Relaxed crystal structures

Pt2GeSi (P21/c), relaxed in r2SCAN:
{"group": "P2_1/c", "cell": {"a": 7.337, "b": 5.68, "c": 7.061, "beta": 120.9}, "sites": [["Pt", "4e", 0.2388, 0.9996, 0.2023], ["Pt", "4e", 0.2902, 0.0068, 0.8106], ["Ge", "4e", 0.0824, 0.8157, 0.4138], ["Si", "4e", 0.4172, 0.1848, 0.5834]]}

Pt4SnSi3 (P21), relaxed in r2SCAN:
{"group": "P2_1", "cell": {"a": 7.414, "b": 5.67, "c": 7.088, "beta": 116.38}, "sites": [["Pt", "2a", 0.2602, -0.001, 0.9436], ["Pt", "2a", 0.2959, 0.516, 0.4893], ["Pt", "2a", 0.2133, 0.0321, 0.5175], ["Pt", "2a", 0.3167, 0.5, 0.0652], ["Sn", "2a", 0.0654, 0.7926, 0.1522], ["Si", "2a", 0.1147, 0.6971, 0.6711], ["Si", "2a", 0.3908, 0.1901, 0.3185], ["Si", "2a", 0.417, 0.3099, 0.818]]}

Pt2AlGe (P21/c), relaxed in PBEsol:
{"group": "P2_1/c", "cell": {"a": 7.376, "b": 5.553, "c": 7.198, "beta": 121.05}, "sites": [["Pt", "4e", 0.2201, 0.0091, 0.2023], ["Pt", "4e", 0.2761, -0.0036, 0.8145], ["Ge", "4e", 0.089, 0.8204, 0.4266], ["Al", "4e", 0.4223, 0.1812, 0.5975]]}

Pt4InGe3 (Cmc21), relaxed in r2SCAN:
{"group": "Cmc2_1", "cell": {"a": 7.517, "b": 12.578, "c": 5.782}, "sites": [["Pt", "4a", 0, 0.2256, 0], ["Pt", "4a", 0, 0.2691, 0.4936], ["Pt", "8b", 0.2246, 0.0329, 0.995], ["In", "4a", 0, 0.4274, 0.8029], ["Ge", "4a", 0, 0.0859, 0.3105], ["Ge", "8b", 0.2496, 0.1675, 0.6863]]}

Pt2AlGe (P21/c), relaxed in r2SCAN:
{"group": "P2_1/c", "cell": {"a": 7.376, "b": 5.569, "c": 7.248, "beta": 120.83}, "sites": [["Pt", "4e", 0.2225, 0.0063, 0.2049], ["Pt", "4e", 0.2753, -0.0011, 0.8109], ["Ge", "4e", 0.0897, 0.8184, 0.4276], ["Al", "4e", 0.4208, 0.1831, 0.5946]]}

Pt4BeGe2Si (P21), relaxed in PBEsol:
{"group": "P2_1", "cell": {"a": 6.847, "b": 5.569, "c": 7.052, "beta": 118.9}, "sites": [["Pt", "2a", 0.2354, 0.0052, 0.9395], ["Pt", "2a", 0.2553, 0.4958, 0.4522], ["Pt", "2a", 0.3029, 0, 0.5512], ["Pt", "2a", 0.2914, 0.4928, 0.0543], ["Ge", "2a", 0.095, 0.8212, 0.1718], ["Ge", "2a", 0.0805, 0.6884, 0.6577], ["Be", "2a", 0.4066, 0.1824, 0.3093], ["Si", "2a", 0.4174, 0.3226, 0.8149]]}

Pt4Si3As (P21), relaxed in PBEsol:
{"group": "P2_1", "cell": {"a": 7.517, "b": 5.6, "c": 7.002, "beta": 122.03}, "sites": [["Pt", "2a", 0.2322, 0, 0.9403], ["Pt", "2a", 0.2615, 0.5039, 0.4576], ["Pt", "2a", 0.2394, 0.0093, 0.5421], ["Pt", "2a", 0.3141, 0.5016, 0.0681], ["As", "2a", 0.0736, 0.8155, 0.1523], ["Si", "2a", 0.1079, 0.6739, 0.6687], ["Si", "2a", 0.4022, 0.1768, 0.3335], ["Si", "2a", 0.4182, 0.3135, 0.8335]]}

Pt4AlSnGe2 (Cmc21), relaxed in r2SCAN:
{"group": "Cmc2_1", "cell": {"a": 7.46, "b": 12.57, "c": 5.795}, "sites": [["Pt", "4a", 0, 0.222, 0], ["Pt", "4a", 0, 0.2698, 0.4836], ["Pt", "8b", 0.2313, 0.0327, 0.9925], ["Sn", "4a", 0, 0.4207, 0.8047], ["Al", "4a", 0, 0.083, 0.3102], ["Ge", "8b", 0.2441, 0.1667, 0.6797]]}

Pt4Ge2SiB (P21), relaxed in PBEsol:
{"group": "P2_1", "cell": {"a": 6.994, "b": 5.577, "c": 7.005, "beta": 119.59}, "sites": [["Pt", "2a", 0.2272, -0.0143, 0.9254], ["Pt", "2a", 0.2806, 0.505, 0.4734], ["Pt", "2a", 0.2998, 0.0086, 0.536], ["Pt", "2a", 0.3004, 0.4639, 0.0803], ["Ge", "2a", 0.0864, 0.8079, 0.1583], ["Ge", "2a", 0.0835, 0.6686, 0.6594], ["B", "2a", 0.427, 0.2195, 0.3544], ["Si", "2a", 0.4237, 0.3079, 0.8337]]}

Pt4AlGe2Si (P21), relaxed in r2SCAN:
{"group": "P2_1", "cell": {"a": 7.331, "b": 5.643, "c": 7.13, "beta": 120.89}, "sites": [["Pt", "2a", 0.236, 0.0007, 0.9547], ["Pt", "2a", 0.2207, 0.4964, 0.4448], ["Pt", "2a", 0.279, 0.003, 0.5674], ["Pt", "2a", 0.291, 0.4949, 0.0567], ["Ge", "2a", 0.0851, 0.818, 0.1682], ["Ge", "2a", 0.086, 0.6812, 0.6707], ["Al", "2a", 0.4226, 0.1826, 0.3455], ["Si", "2a", 0.4175, 0.3181, 0.8297]]}

Pt3AlGeSi (P21/c), relaxed in r2SCAN:
{"group": "P2_1/c", "cell": {"a": 10.869, "b": 5.623, "c": 7.119, "beta": 120.55}, "sites": [["Pt", "4e", 0.1537, 0.0018, 0.198], ["Pt", "4e", 0.1911, -0.0058, 0.8112], ["Pt", "4e", 0.479, 0.9946, 0.197], ["Ge", "4e", 0.0533, 0.8197, 0.4167], ["Al", "4e", 0.2776, 0.18, 0.5828], ["Si", "4e", 0.3898, 0.8196, 0.4212]]}

Pt6Al3Ge2Si (P21), relaxed in PBEsol:
{"group": "P2_1", "cell": {"a": 10.922, "b": 5.576, "c": 7.135, "beta": 120.46}, "sites": [["Pt", "2a", 0.1491, 0.0082, 0.9482], ["Pt", "2a", 0.1501, 0.4957, 0.4519], ["Pt", "2a", 0.1898, 0.003, 0.5746], ["Pt", "2a", 0.1894, 0.4979, 0.0546], ["Pt", "2a", 0.4847, 0.0083, 0.9504], ["Pt", "2a", 0.4792, 0.4896, 0.4452], ["Ge", "2a", 0.0614, 0.8193, 0.1744], ["Ge", "2a", 0.0553, 0.6813, 0.6711], ["Al", "2a", 0.2823, 0.1783, 0.3443], ["Si", "2a", 0.2847, 0.3192, 0.8408], ["Al", "2a", 0.3895, 0.822, 0.1719], ["Al", "2a", 0.3888, 0.6857, 0.6649]]}

Pt6Al3Ge2Si (P21), relaxed in r2SCAN:
{"group": "P2_1", "cell": {"a": 10.897, "b": 5.605, "c": 7.176, "beta": 120.18}, "sites": [["Pt", "2a", 0.1501, 0.0067, 0.9507], ["Pt", "2a", 0.1515, 0.5008, 0.4535], ["Pt", "2a", 0.1902, 0.0082, 0.573], ["Pt", "2a", 0.1895, 0.4968, 0.051], ["Pt", "2a", 0.4859, 0.0074, 0.9532], ["Pt", "2a", 0.4803, 0.4938, 0.4481], ["Ge", "2a", 0.0619, 0.8203, 0.1763], ["Ge", "2a", 0.0556, 0.6853, 0.6717], ["Al", "2a", 0.2819, 0.1822, 0.3415], ["Si", "2a", 0.2844, 0.3203, 0.838], ["Al", "2a", 0.3901, 0.8222, 0.1739], ["Al", "2a", 0.39, 0.6892, 0.6672]]}

Pt6Al3Ge2Si (P21), relaxed in r2SCAN:
{"group": "P2_1", "cell": {"a": 14.83, "b": 4.913, "c": 4.937, "beta": 90.55}, "sites": [["Pt", "2a", 0.0573, 0.135, 0.923], ["Pt", "2a", 0.4016, 0.1428, 0.9276], ["Pt", "2a", 0.7142, 0.1367, 0.9335], ["Pt", "2a", 0.1104, 0.7888, 0.4177], ["Pt", "2a", 0.4438, 0.7983, 0.4265], ["Pt", "2a", 0.7751, 0.7908, 0.4279], ["Al", "2a", 0.2823, 0.8048, 0.5808], ["Al", "2a", 0.6136, 0.8094, 0.5877], ["Al", "2a", 0.9485, 0.8017, 0.5874], ["Ge", "2a", 0.2236, 0.1206, 0.0858], ["Si", "2a", 0.5544, 0.1275, 0.1075], ["Ge", "2a", 0.8849, 0.122, 0.094]]}
